Relaxed point defects in Cu2ZnSiTe4 (I-4)

Each is one defect in a periodic cell, named by the atoms that it adds and removes. Nearby atoms may have rearranged, and its site needn't be the most stable one. Unless it was free, the lattice is the bulk crystal's, which may come from another functional.

One interstitial Cu atom (Cu13Si6Te24Zn6, charge +1), relaxed in r2SCAN+rVV10:
49
Lattice="2.9774 -8.9322 -5.905 2.9774 8.9322 -5.905 8.9322 -2.9774 5.905" pbc="T T T"
Cu 5.944 -2.939 -8.86
Cu 5.903 2.987 -8.851
Zn 8.869 0.051 -8.81
Te 4.55 -4.417 -7.335
Te 7.374 -1.499 -7.346
Te 4.475 1.528 -7.343
Cu 2.982 -8.927 -5.896
Si 5.971 -5.96 -5.88
Cu 2.984 -2.973 -5.886
Cu 8.932 -2.954 -5.904
Si 5.929 0.017 -5.897
Si 11.851 0.038 -5.873
Cu 8.862 2.979 -5.899
Si 5.911 5.934 -5.918
Te 4.408 -7.369 -4.437
Te 7.47 -4.482 -4.44
Te 13.411 -4.481 -4.437
Te 4.413 -1.417 -4.431
Te 10.362 -1.434 -4.42
Te 7.431 1.457 -4.418
Te 4.413 4.519 -4.419
Zn 5.908 -2.985 -2.964
Cu 8.89 -5.929 -2.929
Zn 11.897 -2.955 -2.947
Cu 2.97 0.027 -2.926
Cu 8.907 0.026 -2.944
Zn 5.944 3.005 -2.932
Zn 11.912 2.98 -2.928
Te 4.388 -4.49 -1.467
Te 10.406 -4.516 -1.477
Te 7.491 -1.489 -1.464
Te 1.52 -1.449 -1.458
Te 10.361 1.474 -1.458
Te 7.497 4.538 -1.475
Te 10.367 -10.404 -1.421
Te 7.452 -7.387 -1.444
Te 4.446 1.458 -1.433
Si 8.946 -3.019 -0.023
Cu 11.884 0.023 0.018
Si 8.941 3.016 -0.023
Cu 5.96 -0.014 0.068
Te 7.399 -4.444 1.438
Te 10.429 -7.465 1.461
Te 4.398 -1.513 1.482
Te 10.415 -1.528 1.469
Cu 7.469 -1.449 1.49
Te 7.416 1.589 1.489
Cu 5.98 -2.925 2.92
Zn 8.953 0.085 3.029
